Relaxed structures: amorphous SiO2/HfO2 with an oxide layer of 75% Pr and 25% Ta

Each slab has the added oxide between SiO2 below and HfO2 above. Learned potentials melted, quenched and relaxed it. DFT then relaxed only its middle, for up to 12 steps.

A slab (Hf24O110Pr6Si24Ta2), relaxed in r2SCAN:
166
Lattice="10.5 0 0 0 10.5 0 0 0 29" pbc="T T F"
O 7.251 0.693 5.106
O 0.292 7.362 5.137
O 4.544 0.043 5.19
O 9.718 9.804 5.222
O 3.735 7.748 5.331
O 1.915 9.595 5.262
O 5.562 2.706 5.58
O 0.119 4.393 5.555
Si 5.759 1.071 5.743
Si 0.486 8.895 5.706
Si 3.477 9.357 5.712
Si 8.717 0.44 5.838
O 9.642 1.796 5.836
O 4.323 5.068 5.836
Si 0.344 5.976 6.033
Si 3.5 6.407 6.293
Si 10.071 3.192 6.549
Si 5.507 4.121 6.452
O 1.92 6.02 6.511
O 6.832 5.11 6.583
O 9.479 6.137 6.963
O 5.866 0.78 7.339
O 8.721 3.647 7.314
O 0.529 8.757 7.341
O 3.595 9.379 7.34
O 8.28 10.356 7.309
Si 8.234 5.179 7.45
O 4.152 6.838 7.72
O 6.113 8.684 7.726
O 0.654 3.058 7.765
O 5.189 3.599 7.96
Si 6.819 10.139 7.993
Si 4.563 8.34 8.144
O 0.574 0.648 8.337
Si 0.458 9.596 8.713
O 8.062 5.592 8.992
Si 0.713 2.088 9.061
Si 4.97 3.827 9.527
O 9.611 9.364 9.592
O 6.892 10.479 9.581
O 4.466 8.528 9.697
O 1.632 8.991 9.687
O 2.135 1.952 9.807
O 5.796 5.109 10.031
O 5.598 2.525 10.223
O 10.178 2.581 10.202
O 3.523 4.029 10.282
Si 7.366 5.061 10.35
O 7.975 3.648 10.854
Si 2.732 2.756 11.061
Si 9.655 9.204 11.207
Si 6.944 10.42 11.173
Si 4.534 8.546 11.287
Si 1.817 8.764 11.322
Si 9.482 3.349 11.48
O 9.536 7.643 11.533
O 7.615 6.1 11.564
O 5.966 9.245 11.702
O 8.431 10.133 11.724
Si 5.362 2.345 11.83
O 9.986 4.929 11.754
O 3.257 9.419 11.754
O 3.813 1.813 11.857
O 4.728 7.102 11.908
O 1.812 7.263 11.863
O 0.55 9.679 11.886
O 6.492 1.182 12.118
O 1.777 3.467 12.101
Si 9.149 6.237 12.201
Pr 3.192 5.536 12.612
O 9.495 2.492 12.838
O 5.488 3.615 12.771
Pr 6.544 7.463 13.455
O 8.837 6.478 13.747
O 8.001 9.28 14.236
Pr 7.959 1.227 14.288
O 3.175 4.049 14.428
Pr 1.223 2.909 14.483
O 4.888 5.944 14.484
O 4.875 8.678 14.604
Hf 5.172 3.87 14.929
O 5.801 1.847 15.022
O 7.215 4.561 14.973
O 10.13 4.574 15.11
O 1.851 10.141 15.07
Ta 8.679 5.526 15.584
Pr 4.148 0.066 15.714
O 6.947 7.28 15.822
Hf 0.897 8.713 15.847
Hf 4.642 7.276 15.994
O 2.524 7.428 16.013
O 9.651 7.379 16.116
Ta 7.991 8.961 16.125
O 2.887 2.016 16.156
O 9.661 10.021 16.344
O 6.751 10.324 16.321
O 8.375 2.185 16.36
O 0.551 2.711 16.743
O 5.349 3.577 16.878
Hf 6.483 1.854 17.27
Si 1.929 2.123 17.417
O 4.3 8.774 17.52
O 8.539 5.441 17.589
O 4.262 6.061 17.631
O 0.991 8.48 17.835
Hf 9.697 1.58 17.852
O 1.228 0.736 18
O 4.803 0.902 17.957
O 0.956 5.863 18.008
O 8.041 8.325 18.078
Hf 2.653 7.052 18.247
Hf 9.774 7.092 18.305
O 7.94 0.772 18.378
O 2.35 3.145 18.625
O 6.797 3.046 18.941
O 9.821 3.192 19.11
Pr 4.666 4.257 19.068
Hf 4.432 9.898 19.299
Hf 8.038 4.474 19.433
Hf 0.977 4.45 19.455
Hf 8.208 9.706 19.549
Hf 1.16 9.752 19.524
O 2.823 8.45 19.652
O 9.945 8.422 19.789
O 9.917 0.446 19.864
O 2.701 5.618 19.869
O 6.479 5.593 19.929
O 9.779 5.695 19.938
O 2.843 0.447 19.993
O 6.289 10.207 19.985
O 1.092 4.431 21.599
O 4.592 4.429 21.597
O 8.089 4.431 21.6
O 1.093 9.682 21.596
O 4.59 9.678 21.598
O 8.089 9.681 21.595
O 1.092 1.708 21.792
O 4.591 1.705 21.793
O 8.091 1.707 21.791
O 1.09 6.956 21.791
O 4.591 6.953 21.792
O 8.09 6.956 21.791
Hf 2.84 0.591 22.083
Hf 6.34 0.591 22.082
Hf 9.841 0.594 22.079
Hf 2.84 5.84 22.081
Hf 6.34 5.84 22.083
Hf 9.84 5.842 22.083
Hf 1.092 3.176 23.183
Hf 4.592 3.175 23.181
Hf 8.091 3.176 23.183
Hf 1.092 8.427 23.179
Hf 4.591 8.424 23.181
Hf 8.091 8.427 23.179
O 9.84 9.72 23.549
O 2.841 2.026 23.61
O 6.342 2.026 23.609
O 9.841 2.028 23.607
O 2.842 4.467 23.554
O 6.338 4.467 23.555
O 9.841 4.47 23.556
O 2.84 7.276 23.606
O 6.341 7.276 23.608
O 9.841 7.279 23.607
O 2.84 9.717 23.555
O 6.341 9.717 23.554

A slab (Hf24O110Pr6Si24Ta2), relaxed in r2SCAN:
166
Lattice="10.5 0 0 0 10.5 0 0 0 30" pbc="T T F"
O 6.674 5.241 5.46
O 9.338 4.465 5.601
O 5.724 2.921 5.705
O 8.583 6.984 5.69
O 5.652 0.36 5.834
O 3.814 4.537 5.915
O 0.122 8.522 5.932
O 7.84 9.416 5.928
O 0.932 2.723 5.977
Si 8.158 5.497 6.09
O 5.369 8.294 6.08
O 1.144 0.239 6.175
Si 5.435 4.437 6.159
O 3.397 1.702 6.268
O 3.029 6.829 6.297
Si 9.041 8.372 6.346
Si 5.002 1.686 6.45
Si 6.322 9.556 6.494
Si 0.051 3.935 6.555
Si 1.845 1.586 6.677
O 1.177 5.092 6.777
O 2.973 9.179 6.822
Si 1.333 9.261 6.779
Si 2.759 5.348 6.878
Si 4.019 7.942 6.912
O 5.596 4.886 7.721
O 8.157 5.403 7.717
O 9.838 3.473 7.949
O 5.412 1.902 7.996
O 8.956 8.503 7.968
O 6.14 9.698 8.112
O 1.737 1.59 8.297
O 4.577 7.365 8.349
O 0.969 8.95 8.335
O 3.217 5.222 8.461
Si 8.679 4.283 8.768
Si 4.744 5.787 8.774
O 9.903 0.354 9.03
Si 9.995 9.21 8.98
O 7.448 3.324 9.226
Si 6.165 2.278 9.394
Si 0.785 1.223 9.552
Si 5.729 9.846 9.663
O 4.105 9.844 9.926
O 9.348 5.076 9.977
O 6.42 0.79 10.071
O 5.52 5.957 10.17
O 5.069 3.012 10.365
O 6.341 8.598 10.476
O 1.692 0.242 10.583
O 0.192 2.243 10.605
O 9.902 8.84 10.57
O 1.997 8.213 10.83
Si 2.85 9.622 10.943
Si 6.234 7.103 11.142
O 7.791 6.704 11.346
Si 9.093 5.776 11.391
Si 0.54 8.094 11.565
O 10.42 6.605 11.799
Si 4.952 3.537 11.889
O 3.649 4.504 12.001
Pr 9.832 0.775 12.128
O 8.055 2.158 12.195
O 6.361 4.269 12.266
O 8.974 4.653 12.539
O 5.438 7.168 12.51
O 3.366 9.673 12.49
Si 7.76 3.598 12.779
O 4.765 2.432 13.027
O 0.462 8.867 12.996
O 2.224 6.497 13.125
Si 2.924 5.058 13.343
O 1.818 3.98 13.88
O 1.179 1.329 13.983
Pr 4.051 7.841 14.041
Pr 3.725 0.831 14.134
O 8.542 0.474 14.26
O 5.721 9.79 14.343
O 7.611 3.66 14.421
O 4.077 5.284 14.504
Hf 0.518 7.128 14.552
Si 1.411 2.735 14.811
Ta 6.931 0.385 15.206
O 9.925 5.715 15.412
O 5.53 1.621 15.541
O 0.016 2.913 15.59
Pr 5.482 3.863 15.582
O 2.127 6.895 15.618
O 10.417 8.61 15.624
O 3.034 9.588 15.822
Pr 10.221 0.233 15.873
O 2.636 2.385 15.878
Hf 8.906 4.124 15.891
O 8.047 2.058 16.506
O 7.587 9.733 16.521
O 7.233 5.114 16.769
Pr 2.513 5.943 17.587
Ta 2.883 9.417 17.613
O 1.549 0.491 17.797
O 4.137 3.919 17.803
O 1.383 3.903 17.891
O 4.13 7.882 17.913
Hf 2.616 2.347 18.048
O 1.519 8.133 17.985
O 9.505 0.437 18.137
O 4.04 0.54 18.069
O 9.122 4.029 18.109
O 9.372 7.492 18.173
Hf 8.241 9.213 18.342
Hf 8.109 2.01 18.476
Hf 8.005 5.952 18.482
O 6.873 7.817 18.716
O 7.05 0.225 19.081
O 6.346 2.625 19.203
Hf 0.152 4.084 19.567
Hf 5.035 4.102 19.623
O 6.367 5.584 19.553
O 1.15 5.889 19.558
Hf 5.129 7.47 19.621
Hf 0.366 0.511 19.709
Hf 5.212 0.709 19.661
O 1.341 2.279 19.721
Hf 0.332 7.721 19.661
O 3.906 5.857 20.036
O 3.929 2.342 20.062
O 9.304 2.304 20.108
O 9.171 5.694 20.138
O 4.42 9.342 20.122
O 9.32 9.298 20.128
O 1.439 9.409 20.075
O 5.191 0.569 21.766
O 10.443 0.577 21.771
O 5.185 4.072 21.761
O 10.437 4.086 21.768
O 5.193 7.567 21.769
O 10.445 7.591 21.778
O 2.662 0.575 21.963
O 7.912 0.576 21.967
O 2.656 4.075 21.954
O 7.909 4.081 21.961
O 2.663 7.578 21.966
O 7.915 7.58 21.973
Hf 3.772 2.326 22.243
Hf 9.022 2.33 22.248
Hf 3.776 5.824 22.244
Hf 3.778 9.325 22.25
Hf 9.027 5.83 22.257
Hf 9.031 9.33 22.262
Hf 6.434 4.074 23.349
Hf 1.189 0.579 23.356
Hf 6.438 0.573 23.354
Hf 1.188 4.079 23.351
Hf 1.194 7.58 23.361
Hf 6.439 7.573 23.358
O 5.137 2.325 23.72
O 10.388 2.337 23.722
O 5.141 5.818 23.723
O 10.396 5.834 23.731
O 5.142 9.322 23.727
O 10.394 9.338 23.742
O 2.332 2.329 23.773
O 7.579 2.326 23.773
O 2.338 5.824 23.772
O 7.584 5.823 23.782
O 2.337 9.33 23.778
O 7.584 9.326 23.784

A slab (Hf24O110Pr6Si24Ta2), relaxed in r2SCAN:
166
Lattice="10.5 0 0 0 10.5 0 0 0 30" pbc="T T F"
O 9.456 5.36 5.492
O 6.75 5.894 5.514
O 4.896 7.964 5.488
O 4.37 0.25 5.789
O 0.571 7.324 5.789
O 1.628 4.806 5.875
O 4.18 5.397 5.946
O 2.514 9.02 5.89
Si 5.356 6.507 6.107
O 3.513 2.834 6.234
Si 0.357 5.767 6.228
Si 4.083 9.208 6.213
O 0.042 10.028 6.243
O 6.089 2.103 6.255
Si 8.049 5.33 6.319
Si 1.043 8.726 6.449
Si 3.06 4.377 6.547
Si 4.574 1.642 6.607
O 7.927 3.803 6.827
O 8.487 1.21 7.024
Si 7.349 2.369 7.236
Si 9.803 0.37 7.447
O 8.207 6.273 7.64
O 5.62 6.753 7.69
O 0.142 5.611 7.849
O 4.476 9.098 7.793
O 1.114 8.47 8.041
O 4.504 1.344 8.211
O 0.369 1.413 8.151
O 2.906 4.525 8.171
Si 4.758 7.742 8.627
O 9.441 9.755 8.575
O 6.78 2.412 8.772
Si 9.351 6.058 8.754
O 3.315 7.041 8.794
Si 0.017 8.71 9.199
Si 5.528 1.592 9.428
Si 2.9 5.588 9.413
Si 1.057 1.588 9.623
O 9.645 7.405 9.62
O 2.164 0.44 9.849
O 8.773 4.977 9.806
O 1.927 2.925 9.899
O 5.556 7.933 9.992
O 6.109 0.292 10.178
O 4.631 2.318 10.529
O 3.779 4.684 10.459
O 1.775 6.103 10.525
O 0.724 9.056 10.631
O 10.471 1.362 10.784
Si 3.299 3.157 10.771
O 3.552 9.255 10.981
Si 2.102 9.94 11.128
O 8.597 2.939 11.393
Si 8.413 4.562 11.376
Si 4.792 8.311 11.385
O 8.331 0.092 11.521
Si 6.676 0.082 11.691
Si 9.213 1.505 11.794
O 4.038 6.944 11.807
O 6.854 4.665 11.883
Si 2.491 6.491 11.974
O 6.03 9.102 12.163
O 2.884 2.885 12.322
O 9.308 5.561 12.268
Pr 9.693 7.782 12.406
O 1.92 10.474 12.61
O 1.579 7.633 12.689
O 6.365 1.147 12.806
O 2.435 5.316 13.045
O 9.552 1.536 13.361
Si 6.23 4.988 13.368
Si 3.194 3.973 13.511
O 4.789 4.196 13.599
O 6.138 6.541 13.558
O 3.918 8.538 13.941
O 0.281 9.276 14.245
O 8.491 8.228 14.252
Pr 1.182 1.322 14.373
Ta 2.181 8.533 14.464
O 7.161 4.316 14.579
Pr 7.209 1.815 14.79
O 2.335 3.498 14.781
Pr 6.11 8.396 14.787
O 5.135 1.168 15.47
O 1.942 7.068 15.537
Ta 9.337 9.417 15.569
O 2.423 10.117 15.587
O 7.592 10.138 15.648
O 9.97 0.743 15.985
O 9.656 4.457 16.286
Pr 1.355 5.023 16.449
Hf 7.74 4.928 16.473
O 6.745 6.778 16.537
Hf 3.953 0.412 16.672
O 9.792 8.236 16.942
O 2.683 2.056 16.982
O 4.992 9.128 17.023
O 7.182 3.083 17.136
Pr 9.61 2.028 18.017
Hf 5.922 7.799 18.162
O 8.227 5.645 18.414
O 7.769 0.608 18.55
O 0.843 6.218 18.471
O 4.585 6.41 18.487
O 0.981 0.767 18.657
O 4.492 1.143 18.652
Hf 9.558 7.267 18.708
O 0.76 3.505 18.818
Hf 2.421 2.218 18.907
O 7.823 8.284 18.864
Hf 6.47 2.172 18.983
O 8.209 3.04 19.694
O 5.838 3.925 19.704
O 3.001 4.005 19.676
O 5.808 9.034 19.887
O 2.727 9.198 19.85
O 9.984 8.752 19.989
Hf 1.14 5.107 20.09
Hf 4.436 5.385 20.125
Hf 7.953 9.942 20.131
Hf 7.755 4.882 20.215
Hf 0.952 10.09 20.238
Hf 4.33 10.243 20.24
O 9.671 5.932 20.571
O 9.616 0.721 20.661
O 6.255 0.992 20.68
O 2.648 1.143 20.699
O 6.263 6.241 20.708
O 2.649 6.276 20.731
O 0.928 5.009 22.317
O 4.435 5.01 22.32
O 7.929 5.006 22.321
O 0.928 10.259 22.317
O 4.438 10.259 22.319
O 7.929 10.257 22.322
O 0.927 2.283 22.51
O 4.43 2.284 22.512
O 7.927 2.282 22.518
O 0.93 7.534 22.509
O 4.432 7.534 22.513
O 7.93 7.533 22.515
Hf 2.68 1.17 22.801
Hf 6.179 1.167 22.806
Hf 9.678 1.167 22.804
Hf 2.681 6.42 22.801
Hf 6.181 6.417 22.805
Hf 9.679 6.418 22.803
Hf 0.929 3.754 23.899
Hf 4.43 3.753 23.902
Hf 7.929 3.753 23.904
Hf 0.931 9.004 23.9
Hf 4.433 9.004 23.902
Hf 7.932 9.003 23.904
O 2.678 2.606 24.325
O 6.177 2.603 24.332
O 9.68 2.605 24.329
O 2.679 5.046 24.271
O 6.179 5.044 24.278
O 9.678 5.046 24.276
O 2.681 7.856 24.327
O 6.181 7.853 24.331
O 9.683 7.855 24.327
O 2.681 10.296 24.27
O 6.18 10.294 24.28
O 9.68 10.296 24.277

A slab (Hf24O110Pr6Si24Ta2), relaxed in r2SCAN:
166
Lattice="10.5 0 0 0 10.5 0 0 0 30" pbc="T T F"
O 3.771 7.743 5.477
O 9.585 5.311 5.581
O 9.465 2.635 5.704
O 9.933 0.17 5.755
O 1.26 6.575 5.754
O 5.697 9.625 5.758
O 1.648 9.165 5.855
O 7.476 1.032 6.118
O 9.752 8.157 6.134
O 6.062 6.858 6.248
Si 2.315 7.725 6.173
Si 10.224 6.617 6.319
Si 5.131 8.196 6.264
Si 9.016 1.282 6.471
O 4.958 1.707 6.454
Si 9.757 3.975 6.509
Si 0.182 9.459 6.471
Si 6.038 0.501 6.581
O 5.662 4.224 6.823
O 0.708 3.971 7.226
Si 4.71 3.021 7.392
O 3.136 3.356 7.42
Si 5.891 5.716 7.422
O 8.655 4.036 7.697
O 2.402 7.455 7.784
O 4.741 8.423 7.835
O 9.818 6.382 7.89
O 0.458 9.829 8.047
O 6.136 0.165 8.14
O 9.345 1.273 8.092
Si 1.774 3.389 8.291
O 4.539 5.926 8.314
O 7.151 5.95 8.411
Si 8.667 5.42 8.531
Si 3.788 7.325 8.59
O 1.317 1.88 8.722
Si 0.189 0.711 8.881
O 5.104 2.772 8.937
O 2.021 4.511 9.401
Si 5.66 1.186 9.452
O 9.074 5.15 10.093
O 3.53 7.711 10.096
O 4.268 0.885 10.385
O 10.323 0.56 10.455
O 6.772 0.822 10.516
Si 2.249 4.409 10.981
O 2.621 2.867 11.285
O 9.596 2.95 11.439
Si 9.772 4.567 11.438
O 3.367 5.468 11.52
O 0.858 4.829 11.609
Si 3.763 7.122 11.574
Si 3.747 1.752 11.671
Si 9.899 1.398 11.794
Pr 6.359 9.451 11.942
O 5.307 7.089 11.964
O 7.86 7.945 12.463
O 2.938 8.089 12.526
O 8.598 0.802 12.565
O 4.774 2.555 12.617
O 3.131 0.605 12.693
O 9.278 5.358 12.753
O 0.597 1.251 12.883
Pr 5.241 4.855 13.131
Si 1.814 0.525 13.665
O 0.978 6.781 13.724
O 6.339 0.431 13.769
Si 7.732 1.283 13.88
Si 7.643 7.289 13.908
Si 10.084 6.055 14.014
O 7.442 2.839 14.073
O 6.984 5.818 14.199
O 1.407 9.541 14.21
O 3.614 6.207 14.328
Ta 2.472 7.756 14.423
O 9.102 7.198 14.619
O 6.601 8.325 14.64
Pr 4.616 1.563 14.9
O 4.08 8.9 15.006
O 2.181 1.288 15.051
O 10.347 4.923 15.122
O 8.509 0.628 15.197
O 4.936 3.865 15.316
Si 5.425 8.393 15.755
Pr 7.298 4.189 15.989
Pr 0.29 0.003 16.3
O 2.129 7.449 16.34
Pr 3.52 5.312 16.469
O 6.28 1.739 16.613
O 5.364 7.074 16.728
Ta 7.568 0.025 16.842
O 9.209 3.164 16.844
O 8.586 8.956 16.841
O 5.854 9.566 16.812
Hf 10.38 4.75 17.083
O 1.781 3.903 17.228
O 8.727 5.965 17.342
O 9.116 0.753 17.737
O 0.4 8.989 18.124
O 0.923 1.222 18.245
O 3.736 1.213 18.344
O 0.568 6.319 18.411
O 3.608 6.391 18.538
Hf 9.142 7.624 18.452
O 3.712 8.984 18.457
Hf 5.58 2.166 18.603
O 7.088 3.483 18.59
Hf 2.041 7.864 18.635
O 6.99 0.57 18.741
Hf 8.779 2.487 18.74
Hf 2.279 2.648 18.768
O 4.24 3.771 18.76
Hf 5.32 7.771 18.795
O 7.266 8.17 19.012
O 10.138 3.88 19.124
Hf 0.319 0.046 19.833
O 9.241 9.285 20.001
Hf 3.721 10.439 20.026
O 2.056 4.138 20.135
O 1.942 9.377 20.126
Hf 3.762 5.235 20.17
Hf 0.359 5.367 20.234
O 5.42 9.319 20.236
O 9.283 6.609 20.35
O 9.166 1.37 20.431
O 5.359 6.52 20.396
Hf 7.377 9.852 20.351
O 2.096 1.398 20.469
O 5.332 1.459 20.461
O 2.072 6.66 20.475
O 0.299 3.125 22.083
O 3.804 3.124 22.077
O 7.303 3.125 22.08
O 0.304 8.376 22.093
O 3.806 8.377 22.093
O 7.307 8.379 22.094
O 0.303 0.598 22.28
O 3.804 0.597 22.279
O 7.303 0.598 22.287
O 0.305 5.85 22.281
O 3.805 5.85 22.276
O 7.304 5.853 22.282
Hf 2.054 1.714 22.563
Hf 5.553 1.713 22.565
Hf 9.053 1.716 22.569
Hf 2.055 6.967 22.574
Hf 5.554 6.968 22.573
Hf 9.055 6.968 22.575
Hf 0.303 4.379 23.667
Hf 3.804 4.377 23.662
Hf 7.302 4.377 23.665
Hf 0.303 9.632 23.676
Hf 3.803 9.631 23.677
Hf 7.304 9.63 23.68
O 2.055 3.086 24.032
O 5.552 3.083 24.034
O 9.05 3.085 24.04
O 2.054 8.338 24.047
O 5.555 8.335 24.049
O 2.053 0.281 24.098
O 5.55 0.279 24.101
O 9.055 0.281 24.101
O 2.055 5.526 24.095
O 5.551 5.524 24.094
O 9.053 5.526 24.095
O 9.056 8.338 24.05

A slab (Hf24O110Pr6Si24Ta2), relaxed in r2SCAN:
166
Lattice="10.5 0 0 0 10.5 0 0 0 30" pbc="T T F"
O 0.125 0.099 5.427
O 0.422 7.996 5.484
O 2.744 9.601 5.634
O 8.546 9.056 5.73
O 8.246 1.367 5.851
Si 1.164 9.407 5.892
O 7.656 3.997 6.035
O 8.871 6.288 5.994
Si 9.131 0.048 6.133
Si 9.46 7.758 6.214
O 4.395 0.877 6.583
O 6.388 6.367 6.571
O 4.925 8.612 6.648
Si 7.792 2.586 6.841
Si 7.702 5.45 6.77
Si 3.871 9.848 6.818
O 3.899 6.18 7.291
Si 5.206 7.167 7.331
O 3.931 3.467 7.395
O 6.352 2.299 7.494
O 1.158 9.436 7.504
Si 4.771 2.083 7.627
O 9.624 7.905 7.85
O 9.299 10.493 7.763
O 8.867 2.793 8.052
Si 3.706 4.853 8.227
Si 10.282 9.322 8.31
O 7.91 5.144 8.375
O 3.472 9.816 8.406
O 2.251 5.004 8.925
O 5.641 7.363 8.896
O 4.45 1.598 9.14
Si 8.786 3.986 9.163
O 4.758 4.998 9.465
Si 4.403 0.013 9.577
O 10.256 4.316 9.702
O 5.98 10.106 9.839
O 10.47 9.229 9.911
Si 1.133 5.139 10.141
Si 5.176 6.437 10.108
O 0.602 6.686 10.127
O 7.677 3.65 10.3
O 3.984 7.24 10.841
O 3.691 10.005 10.942
Si 0.378 8.043 10.951
O 6.415 6.046 11.081
Si 6.673 10.283 11.311
O 8.291 10.443 11.265
Si 6.859 4.522 11.363
O 1.687 4.737 11.589
O 1.767 8.453 11.648
Si 3.342 8.547 11.582
O 6.016 1.121 11.949
O 5.548 3.731 11.907
O 9.83 7.883 12.198
O 9.023 2.224 12.311
O 6.305 9 12.252
Si 9.064 0.595 12.55
O 7.928 4.618 12.616
O 0.167 0.375 12.78
Si 5.576 2.384 12.844
O 3.894 8.445 13.099
Si 8.336 3.185 13.358
O 4.219 2.195 13.63
Si 5.456 8.618 13.577
Pr 2.381 4.626 13.8
Si 10.068 7.54 13.784
O 8.25 0.246 13.87
O 6.839 2.74 13.881
O 1.086 6.942 14.004
Si 1.015 0.837 14.095
O 1.421 2.422 14.183
O 5.856 7.223 14.313
O 2.187 10.231 14.341
O 8.853 6.783 14.473
O 9.136 3.675 14.648
Pr 7.13 5.426 14.826
O 10.363 8.863 14.751
O 5.437 9.68 14.782
O 4.535 4.459 15.328
Ta 1.772 8.409 15.355
O 0.209 0.897 15.543
Pr 4.08 0.877 15.529
O 2.929 6.927 15.65
O 1.045 4.61 15.686
Hf 10.495 2.915 15.976
Pr 8.689 10.199 15.98
O 3.081 9.4 16.537
Pr 4.998 7.851 16.555
O 8.779 2.093 16.804
O 5.993 2.288 16.768
Ta 4.881 3.8 17.008
O 6.306 5.389 17.046
O 3.273 2.573 17.069
O 0.953 8.135 17.077
O 6.789 9.363 17.1
Pr 1.726 5.746 17.554
O 0.676 3.404 18.012
Hf 7.534 2.195 18.362
O 3.692 4.678 18.364
O 8.672 0.205 18.534
O 0.905 0.513 18.46
O 8.514 4.124 18.538
O 3.284 7.554 18.495
Hf 2.135 9.248 18.523
O 3.428 0.385 18.583
O 5.95 7.444 18.677
O 8.456 7.405 18.696
Hf 2.084 2.074 18.764
O 6.003 3.625 18.972
Hf 7.173 5.709 18.959
Hf 7.185 9.225 19.029
O 6.274 0.77 19.238
O 0.394 5.759 19.578
O 0.527 8.949 19.83
Hf 9.971 0.415 20.029
Hf 9.928 3.924 19.968
Hf 4.488 7.436 20.133
Hf 4.605 0.336 20.178
Hf 4.481 4.231 20.191
Hf 9.811 7.373 20.157
O 8.598 2.184 20.341
O 0.677 2.258 20.323
O 3.517 2.3 20.41
O 5.795 5.75 20.445
O 5.698 9.137 20.441
O 3.183 9.214 20.537
O 8.541 5.638 20.64
O 8.593 9.233 20.645
O 3.238 5.769 20.669
O 4.431 0.466 22.24
O 4.431 3.973 22.245
O 4.431 7.466 22.242
O 9.683 0.467 22.252
O 9.682 3.97 22.253
O 9.684 7.464 22.252
O 1.904 0.466 22.438
O 7.156 0.467 22.442
O 1.902 3.97 22.432
O 7.157 3.968 22.442
O 1.901 7.463 22.438
O 7.155 7.468 22.444
Hf 3.02 2.219 22.72
Hf 8.273 2.217 22.732
Hf 3.022 5.717 22.724
Hf 8.273 5.719 22.736
Hf 3.019 9.215 22.722
Hf 8.271 9.218 22.734
Hf 0.438 0.466 23.833
Hf 5.681 0.466 23.826
Hf 0.439 3.966 23.833
Hf 5.685 3.967 23.829
Hf 0.436 7.465 23.836
Hf 5.681 7.467 23.83
O 1.586 2.219 24.249
O 4.388 2.218 24.194
O 9.643 2.217 24.207
O 4.387 5.726 24.203
O 9.64 5.723 24.212
O 4.388 9.219 24.195
O 9.644 9.219 24.205
O 6.83 2.217 24.253
O 1.585 5.712 24.256
O 6.829 5.716 24.258
O 1.586 9.214 24.255
O 6.83 9.218 24.258
